Relaxed structures: amorphous Ni82La18

A learned potential made each cell by melting and quenching, and DFT then relaxed it at 0 K.

A cell of the glass, with its volume free (18 La and 82 Ni atoms), relaxed in r2SCAN:
100
Lattice="11.3742 0 0 0 11.3742 0 0 0 11.3742" pbc="T T T"
Ni 1.994 6.992 0.014
Ni 5.112 0.724 0.47
Ni 8.068 2.107 0.53
Ni 9.798 3.718 0.457
Ni 0.647 2.951 0.633
La 5.429 9.158 0.594
Ni 7.599 4.638 0.76
Ni 0.094 5.691 0.828
Ni 2.734 1.719 0.903
Ni 9.417 10.605 0.906
Ni 2.595 9.123 1.016
La 2.813 4.644 1.166
Ni 5.496 5.945 1.391
Ni 7.742 6.929 1.541
Ni 9.967 7.905 1.742
Ni 7.263 0.162 1.813
Ni 0.933 7.723 1.946
Ni 7.907 9.17 1.915
Ni 3.481 11.067 1.985
La 5.617 2.9 2.053
Ni 9.522 5.506 2.135
Ni 3.514 7.276 2.132
Ni 9.511 1.253 2.208
La 0.739 11.312 2.185
Ni 8.446 3.369 2.616
Ni 7.083 5.307 3.1
Ni 5.941 7.518 3.098
Ni 3.045 1.827 3.181
La 11.304 3.318 3.227
Ni 5.257 0.402 3.261
Ni 9.169 10.51 3.344
Ni 4.472 5.302 3.519
Ni 2.219 8.988 3.501
Ni 4.481 9.425 3.525
Ni 11.108 8.991 3.678
Ni 6.73 9.965 3.668
Ni 2.693 3.855 4.3
La 0.997 6.385 4.265
Ni 10.63 0.786 4.416
Ni 9.239 4.768 4.37
La 8.677 7.591 4.382
Ni 3.159 11.216 4.388
Ni 3.941 7.344 4.46
La 7.769 1.212 4.595
Ni 7.128 3.872 4.91
Ni 1.482 1.708 5.048
Ni 1.007 10.485 5.007
Ni 6.058 6.064 5.143
Ni 5.897 8.435 5.343
Ni 5.283 10.76 5.508
Ni 10.007 10.136 5.597
La 4.561 2.314 5.745
Ni 7.691 10.047 5.874
Ni 0.192 8.425 6.116
Ni 10.615 5.302 6.24
Ni 8.253 5.621 6.319
Ni 1.356 3.819 6.393
Ni 0.068 0.436 6.643
Ni 2.558 0.369 6.646
La 9.97 2.81 6.65
La 3.076 9.051 6.577
La 3.61 5.565 6.766
Ni 6.346 4.545 7.017
Ni 6.637 0.332 7.159
Ni 6.426 7.094 7.234
Ni 9.018 0.256 7.319
Ni 0.861 6.34 7.435
Ni 6.074 9.461 7.494
Ni 7.176 2.34 7.946
La 9.268 7.87 7.91
Ni 10.768 10.024 7.906
Ni 1.265 1.756 8.027
Ni 3.075 2.997 8.128
Ni 1.007 8.451 8.394
Ni 5.266 3.451 8.697
Ni 4.645 8.059 8.778
Ni 1.537 10.824 8.821
La 4.399 0.239 8.876
Ni 10.775 0.754 9.026
Ni 5.516 5.866 8.969
Ni 2.528 6.808 9.098
La 8.198 4.776 9.233
Ni 6.882 8.264 9.352
La 0.622 4.111 9.508
Ni 8.923 2.192 9.607
Ni 3.5 4.745 9.627
Ni 0.142 6.649 9.857
La 7.972 11.005 9.855
Ni 2.867 8.961 9.997
Ni 6.395 2.233 10.325
Ni 1.282 1.303 10.401
Ni 3.926 2.534 10.48
Ni 4.289 6.747 10.831
La 11.345 9.239 10.839
Ni 5.498 4.443 10.897
Ni 6.808 6.557 10.86
Ni 8.454 8.424 11.128
Ni 2.841 11.061 11.066
Ni 9.442 6.272 11.169
Ni 10.363 1.316 11.295

A cell of the glass, with its volume free (18 La and 82 Ni atoms), relaxed in r2SCAN:
100
Lattice="11.3449 0 0 0 11.3449 0 0 0 11.3449" pbc="T T T"
Ni 10.344 2.088 0.184
Ni 4.195 2.758 0.342
Ni 2.81 4.872 0.271
Ni 5.879 1.019 0.553
Ni 7.442 10.542 0.614
Ni 6.871 8.152 0.667
Ni 6.514 3.349 0.784
Ni 6.836 5.694 0.816
La 1.912 7.933 0.81
Ni 4.664 6.791 0.885
Ni 0.634 5.397 1.153
Ni 3.7 0.716 1.494
La 9.489 4.512 1.605
Ni 8.979 7.494 1.586
Ni 4.634 4.597 1.776
La 10.141 9.995 1.882
Ni 1.46 0.075 2.162
Ni 10.763 1.458 2.31
La 1.974 2.875 2.336
Ni 5.611 10.878 2.399
Ni 5.261 2.356 2.545
Ni 11.247 7.241 2.501
Ni 3.33 9.993 2.517
Ni 5.126 8.502 2.586
La 7.929 1.5 2.694
Ni 2.563 5.48 2.663
Ni 7.366 9.257 2.747
Ni 6.906 6.901 2.772
Ni 6.675 4.437 2.874
Ni 2.835 7.759 3.26
Ni 1.173 9.481 3.43
Ni 4.719 6.388 3.564
Ni 0.33 5.112 3.81
Ni 2.734 0.195 4.202
Ni 0.555 0.806 4.243
Ni 4.318 4.197 4.198
Ni 10.591 2.873 4.258
Ni 8.599 4.186 4.302
Ni 9.619 0.564 4.463
Ni 4.242 1.869 4.474
La 9.268 6.906 4.607
Ni 0.842 7.471 4.629
Ni 8.365 9.93 4.65
Ni 6.436 3.125 4.807
Ni 6.669 5.658 4.802
Ni 6.542 8.125 4.89
Ni 2.569 5.959 4.966
La 6.192 0.001 5.415
La 3.53 9.131 5.449
Ni 8.61 2.313 5.691
La 1.796 3.224 5.839
La 11.066 9.847 5.873
Ni 0.518 5.749 6.233
Ni 10.096 4.19 6.269
Ni 3.708 0.714 6.376
Ni 10.766 1.59 6.369
Ni 1.449 0.376 6.469
Ni 4.81 2.995 6.474
Ni 7.639 4.358 6.508
Ni 8.724 0.105 6.693
La 4.624 5.856 6.702
Ni 7.391 6.784 6.81
Ni 8.038 9.07 6.776
Ni 1.643 7.811 6.86
Ni 5.734 8.694 7.182
Ni 6.911 2.131 7.277
Ni 2.085 5.95 8.069
Ni 4.906 1.392 8.197
Ni 1.773 9.849 8.187
Ni 4.287 10.408 8.187
Ni 11.203 0.01 8.312
Ni 0.183 4.5 8.292
La 10.298 7.29 8.298
Ni 3.599 8.193 8.339
Ni 0.719 2.222 8.387
Ni 6.228 4.184 8.389
Ni 8.575 5.288 8.418
Ni 2.583 0.695 8.497
Ni 9.301 9.987 8.551
La 9.268 2.45 8.729
La 3.197 3.506 9.127
La 6.942 10.988 9.098
La 6.402 7.156 9.408
Ni 1.547 7.921 9.45
Ni 6.113 2.466 9.951
Ni 3.489 6.485 10.003
Ni 11.167 9.475 9.957
Ni 1.076 5.745 10.175
Ni 4.131 0.84 10.309
Ni 10.172 4.921 10.259
Ni 7.701 4.308 10.371
Ni 9.547 11.287 10.58
Ni 0.68 3.505 10.692
Ni 5.166 4.815 10.679
La 1.198 0.471 10.835
Ni 8.571 6.525 10.793
Ni 8.898 8.917 10.759
Ni 8.05 1.698 11.236
La 4.498 9.677 11.209
Ni 10.777 7.3 11.274

A cell of the glass, with its volume free (18 La and 82 Ni atoms), relaxed in r2SCAN:
100
Lattice="11.3837 0 0 0 11.3837 0 0 0 11.3837" pbc="T T T"
Ni 9.982 8.054 0.025
Ni 0.944 8.444 0.1
Ni 7.612 8.544 0.242
Ni 6.724 6.25 0.34
Ni 5.138 8.031 0.274
Ni 5.031 2.576 0.509
Ni 8.576 4.131 0.609
La 10.427 10.937 0.691
Ni 10.702 2.887 0.841
Ni 2.876 7.439 0.788
Ni 1.181 1.361 0.984
Ni 7.687 10.954 1.169
Ni 7.28 2.151 1.312
Ni 8.755 6.452 1.394
La 2.897 10.223 1.399
Ni 6.275 4.315 1.547
La 11.278 5.631 1.525
Ni 5.434 0.369 1.554
Ni 1.881 3.566 1.692
Ni 3.37 1.621 1.913
Ni 4.781 6.315 1.921
Ni 8.908 8.61 2.215
Ni 9.331 1.45 2.262
Ni 4.055 4.049 2.38
Ni 2.509 5.803 2.438
Ni 6.982 6.19 2.88
La 6.117 8.907 2.866
Ni 5.457 2.315 2.978
Ni 0.232 2.425 2.96
Ni 3.278 7.957 3.089
La 0.001 8.632 3.112
Ni 7.077 0.665 3.242
Ni 1.693 0.558 3.385
Ni 8.791 10.582 3.376
La 8.686 3.786 3.537
Ni 10.85 0.245 3.693
Ni 9.12 6.679 3.749
Ni 2.754 2.753 3.954
Ni 6.02 4.366 4.016
Ni 1.296 4.547 4.068
Ni 2.038 9.642 4.312
Ni 1.576 6.915 4.432
La 4.143 0.279 4.714
Ni 10.865 5.766 4.741
Ni 8.291 8.583 4.668
Ni 8.958 1.178 4.773
Ni 6.719 2.12 5.013
La 4.133 5.837 5.011
Ni 3.975 8.749 5.241
Ni 7.277 6.302 5.291
Ni 9.886 10.3 5.41
Ni 4.582 2.937 5.473
Ni 0.768 11.116 5.611
La 0.162 2.422 5.744
Ni 6.126 8.211 6.007
Ni 6.668 4.095 6.328
La 7.257 10.829 6.28
Ni 1.034 5.425 6.445
Ni 2.569 3.665 6.485
Ni 2.149 7.509 6.641
La 11.146 8.376 6.606
Ni 8.318 2.415 6.734
Ni 2.449 9.897 6.733
Ni 8.368 7.979 6.921
Ni 9.903 0.631 7.046
La 9.282 5.239 7.161
Ni 4.818 10.058 7.166
Ni 5.818 6.036 7.318
Ni 5.962 1.921 7.351
Ni 4.263 7.801 7.427
Ni 4.698 3.943 7.69
Ni 3.171 5.744 7.82
La 2.804 1.152 8.029
Ni 0.538 10.842 7.968
Ni 9.302 9.94 8.12
Ni 0.454 3.84 8.332
Ni 9.847 2.515 8.532
Ni 7.976 0.982 8.691
Ni 5.639 0.015 8.901
Ni 2.689 3.689 8.993
Ni 9.544 7.783 9.064
La 6.691 8.032 9.077
Ni 10.212 0.308 9.409
La 0.668 6.381 9.445
Ni 4.81 2.336 9.508
La 3.106 9.194 9.452
La 7.13 3.768 9.605
Ni 11.124 9.436 9.735
Ni 0.24 2.048 10.106
Ni 10.204 4.096 10.199
Ni 8.124 10.532 10.19
Ni 1.322 11.319 10.294
Ni 8.88 6.072 10.486
Ni 4.177 0.41 10.817
Ni 6.599 1.022 10.763
Ni 8.975 1.854 10.895
Ni 2.744 2.243 10.931
Ni 1.149 4.015 10.868
La 3.958 5.2 10.863
Ni 5.868 10.153 11.09

A cell of the glass, with its volume free (18 La and 82 Ni atoms), relaxed in r2SCAN:
100
Lattice="11.3696 0 0 0 11.3696 0 0 0 11.3696" pbc="T T T"
Ni 8.197 8.406 0.207
Ni 0.129 2.139 0.32
Ni 2.857 2.917 0.608
La 10.527 10.432 0.708
Ni 10.405 4.804 0.855
Ni 3.442 5.232 0.858
Ni 1.239 6.163 0.932
Ni 9.288 1.265 1.088
Ni 4.025 7.55 1.1
Ni 1.653 8.497 1.083
La 2.492 0.25 1.206
Ni 8.5 6.378 1.494
Ni 4.94 9.646 1.467
Ni 5.114 1.263 1.615
Ni 6.457 7.626 1.612
La 7.257 10.757 1.699
La 7.311 3.344 1.941
Ni 4.574 3.585 2.125
Ni 10.258 2.866 2.394
La 1.489 3.979 2.749
Ni 4.836 5.928 2.692
Ni 8.542 8.477 2.654
Ni 2.583 6.83 2.824
Ni 3.095 9.189 2.89
Ni 9.523 4.971 3.009
Ni 0.839 9.761 3.009
La 10.989 7.266 3.179
Ni 8.741 1.075 3.44
Ni 3.63 1.752 3.423
Ni 4.76 10.938 3.378
Ni 5.214 8.272 3.462
Ni 9.799 10.204 3.638
Ni 6.296 1.557 4.203
La 0.066 1.152 4.267
La 7.265 6.316 4.287
Ni 2.436 11.029 4.346
Ni 8.846 3.259 4.449
Ni 1.625 5.861 4.801
Ni 10.786 4.601 4.931
Ni 3.888 6.861 4.866
Ni 2.002 8.292 4.889
La 4.387 3.991 5.115
Ni 4.066 9.44 5.134
Ni 0.115 9.606 5.223
La 7.072 10.191 5.165
Ni 9.331 8.563 5.329
Ni 4.342 0.643 5.387
Ni 2.458 1.891 5.65
Ni 8.27 1.424 5.792
Ni 6.988 3.445 5.867
Ni 9.735 10.965 5.977
Ni 1.251 3.892 6.135
Ni 5.677 7.902 6.094
Ni 10.403 2.506 6.206
Ni 8.752 5.049 6.162
Ni 6.098 1.325 6.745
La 11.306 6.886 6.784
Ni 2.577 5.776 6.901
Ni 7.898 7.522 6.94
Ni 3.53 7.979 7.012
Ni 4.869 10.476 7.018
La 1.87 10.551 7.243
Ni 6.656 5.486 7.331
Ni 10.618 4.381 7.47
Ni 1.086 2.025 7.59
Ni 3.868 1.286 7.727
Ni 5.44 3.389 7.688
Ni 3.052 3.456 7.705
Ni 10.399 0.881 7.844
Ni 8.06 0.189 7.903
Ni 6.721 9.393 8.031
Ni 4.45 5.415 8.147
Ni 8.893 5.916 8.399
Ni 5.546 7.444 8.405
La 9.721 9.523 8.382
La 8.226 3.014 8.462
Ni 1.233 4.516 8.606
Ni 5.903 0.181 8.817
Ni 4.447 9.492 9.017
Ni 11.07 2.639 9.393
Ni 7.711 7.677 9.424
Ni 0.56 0.43 9.659
La 2.644 7.118 9.716
Ni 3.027 11.341 9.662
Ni 2.08 2.239 9.771
Ni 10.505 4.85 9.763
Ni 9.511 0.819 10.048
Ni 3.247 4.395 9.958
Ni 7.625 10.265 10.085
La 4.946 2.388 10.268
Ni 1.2 9.623 10.272
Ni 8.453 5.389 10.749
La 5.937 5.82 10.799
La 10.576 7.257 10.846
Ni 5.814 8.638 10.768
Ni 7.338 1.161 10.905
Ni 5.178 11.048 10.949
Ni 9.193 3.093 11.034
Ni 1.103 4.246 10.981
Ni 3.407 9.411 11.095

A cell of the glass, with its volume free (18 La and 82 Ni atoms), relaxed in r2SCAN:
100
Lattice="11.3339 0 0 0 11.3339 0 0 0 11.3339" pbc="T T T"
Ni 11.192 3.362 0.141
Ni 10.563 7.369 0.328
Ni 3.056 3.541 0.447
Ni 6.865 10.02 0.667
Ni 1.091 10.768 0.745
Ni 10.46 1.09 0.806
Ni 3.43 10.757 0.789
La 8.165 3.263 0.951
Ni 8.454 6.178 1.034
La 3.69 6.269 1.008
Ni 6.555 7.676 1.157
Ni 9.172 10.164 1.211
Ni 5.308 3.872 1.292
Ni 10.546 5.263 1.514
Ni 3.661 1.712 1.835
Ni 1.226 1.887 1.763
Ni 11.298 9.068 1.849
Ni 1.333 4.318 1.904
Ni 2.426 8.753 1.859
Ni 7.597 0.598 2.01
Ni 0.888 6.846 2.014
Ni 4.799 9.104 1.951
Ni 5.228 0.013 2.392
Ni 6.647 5.594 2.453
Ni 10.579 3.086 2.555
Ni 5.966 2.186 2.693
Ni 3.662 3.779 2.978
Ni 6.984 9.842 2.992
La 8.985 7.794 3.097
Ni 8.871 4.84 3.298
La 10.087 0.236 3.403
Ni 6.007 7.739 3.443
La 2.292 10.801 3.371
Ni 2.361 5.692 3.542
Ni 8.235 2.382 3.621
Ni 11.305 5.116 3.835
Ni 4.703 5.82 3.837
Ni 3.484 7.838 3.753
Ni 4.263 1.509 4.181
Ni 4.891 9.752 4.358
La 1.598 2.752 4.571
La 0.566 7.767 4.82
Ni 10.008 3.344 4.874
La 6.105 3.931 4.895
Ni 7.232 6.45 5.085
Ni 7.173 9.061 5.24
La 6.791 0.449 5.369
Ni 9.552 5.702 5.432
Ni 9.981 10.031 5.413
Ni 5.13 7.63 5.6
Ni 3.003 8.856 5.84
Ni 3.485 11.261 5.799
Ni 1.054 10.585 6.003
Ni 9.027 7.988 6.17
La 3.093 5.506 6.339
Ni 4.101 2.21 6.47
Ni 0.034 4.482 6.528
Ni 4.967 9.704 6.79
La 10.709 1.109 7.141
La 8.596 3.559 7.212
Ni 2.121 1.091 7.291
Ni 5.904 6.196 7.297
Ni 10.614 6.634 7.338
Ni 8.579 10.094 7.32
Ni 8.185 6.232 7.406
Ni 1.572 7.63 7.422
Ni 10.915 9.106 7.402
Ni 6.831 8.425 7.522
Ni 1.875 3.377 7.644
Ni 5.019 4.056 7.828
Ni 4.055 7.704 7.785
Ni 6.058 1.924 7.908
Ni 4.251 0.273 8.071
Ni 6.404 10.864 8.079
Ni 1.033 5.486 8.488
Ni 8.242 0.797 8.605
Ni 9.12 8.086 8.679
La 2.221 9.89 8.659
Ni 3.712 2.426 8.788
Ni 11.237 3.474 8.886
Ni 6.853 4.837 9.039
Ni 4.764 6.025 9.37
Ni 0.17 7.58 9.358
Ni 7.058 7.12 9.514
Ni 2.895 4.564 9.6
Ni 2.554 6.98 9.595
Ni 7.687 9.826 9.627
Ni 7.415 2.667 9.746
La 9.609 5.423 9.896
Ni 9.748 2.066 9.981
La 5.05 8.896 10.159
La 10.407 10.204 10.157
Ni 5.107 3.79 10.294
La 1.695 1.698 10.388
La 5.426 1.045 10.877
Ni 8.233 0.499 11.012
Ni 1.013 5.672 11.034
Ni 8.404 8.201 11.131
Ni 6.39 5.622 11.291
Ni 1.362 8.309 11.253

A cell of the glass, with its volume free (18 La and 82 Ni atoms), relaxed in r2SCAN:
100
Lattice="11.3857 0 0 0 11.3857 0 0 0 11.3857" pbc="T T T"
Ni 0.545 2.313 0.13
Ni 9.45 2.281 0.06
Ni 6.199 6.521 0.193
Ni 4.064 7.518 0.332
Ni 1.969 8.845 0.261
Ni 6.227 9.058 0.343
Ni 5.869 4.289 0.572
Ni 0.125 7.466 1.093
La 7.946 11.358 1.169
Ni 5.399 2.064 1.431
Ni 5.138 11.13 1.472
La 2.199 0.21 1.567
Ni 7.728 3.208 1.693
Ni 10.661 1.036 1.814
Ni 4.017 9.166 1.887
La 10.093 4.475 1.972
Ni 11.14 9.758 2.124
Ni 2.273 7.576 2.2
Ni 5.848 7.643 2.216
Ni 7.145 5.462 2.344
Ni 0.852 2.844 2.443
Ni 3.196 2.925 2.419
La 8.731 7.857 2.361
La 4.159 5.29 2.455
Ni 1.108 5.423 2.487
Ni 8.845 1.728 3.183
Ni 4.281 1.025 3.375
Ni 0.203 7.617 3.359
Ni 9.484 10.892 3.539
Ni 0.328 0.246 3.723
Ni 4.135 7.63 3.828
La 6.432 2.811 4.017
La 6.18 10.081 4.115
Ni 2.078 1.741 4.225
Ni 6.278 6.595 4.31
Ni 1.714 4.107 4.406
Ni 8.505 5.635 4.418
Ni 2.021 6.472 4.378
Ni 11.07 5.592 4.55
Ni 11.053 9.475 4.623
La 2.558 9.61 4.662
Ni 3.824 3.097 4.821
Ni 9.745 7.555 4.978
La 10.459 2.749 5.086
Ni 8.274 0.611 5.308
Ni 8.731 9.605 5.445
Ni 3.776 0.799 5.738
Ni 0.513 7.528 5.794
Ni 1.247 0.401 5.87
Ni 7.606 7.506 5.955
Ni 5.239 8.153 5.967
Ni 10.391 11.208 6.012
Ni 6.091 0.593 6.232
La 3.759 5.823 6.27
Ni 0.819 5.258 6.63
Ni 9.832 5.849 6.606
Ni 5.17 2.771 6.654
La 7.348 4.665 6.855
Ni 0.806 9.587 6.852
Ni 6.93 9.567 6.922
Ni 4.689 10.306 7.007
Ni 7.632 1.99 7.132
La 1.881 2.731 7.448
Ni 9.825 1.638 7.527
Ni 3.229 8.648 7.525
Ni 8.663 10.979 7.671
Ni 2.554 11.102 7.671
Ni 10.369 3.926 7.851
Ni 1.299 7.42 7.942
Ni 0.206 0.158 8.048
Ni 4.403 1.071 8.087
La 9.783 8.416 8.075
Ni 4.525 4.13 8.442
Ni 6.456 11.269 8.489
Ni 2.461 5.421 8.619
Ni 11.265 5.817 8.805
La 5.991 7.578 8.802
Ni 6.193 2.367 8.89
Ni 8.84 5.649 9.06
Ni 1.517 9.599 9.144
Ni 8.546 3.207 9.171
Ni 10.924 2.116 9.45
Ni 8.269 0.948 9.589
Ni 6.525 4.676 9.659
Ni 2.872 7.579 9.704
Ni 1.743 0.892 9.795
Ni 7.821 9.898 9.982
La 4.074 10.193 10.102
Ni 0.437 7.809 10.176
Ni 4.347 5.642 10.263
Ni 10.372 4.2 10.377
Ni 8.028 7.544 10.639
La 10.811 10.956 10.63
Ni 6.086 0.515 10.743
La 3.898 2.596 10.684
Ni 10.091 6.441 10.927
Ni 7.125 2.599 10.986
La 1.572 5.239 11.162
Ni 8.159 5.006 11.332
Ni 9.838 8.792 11.358
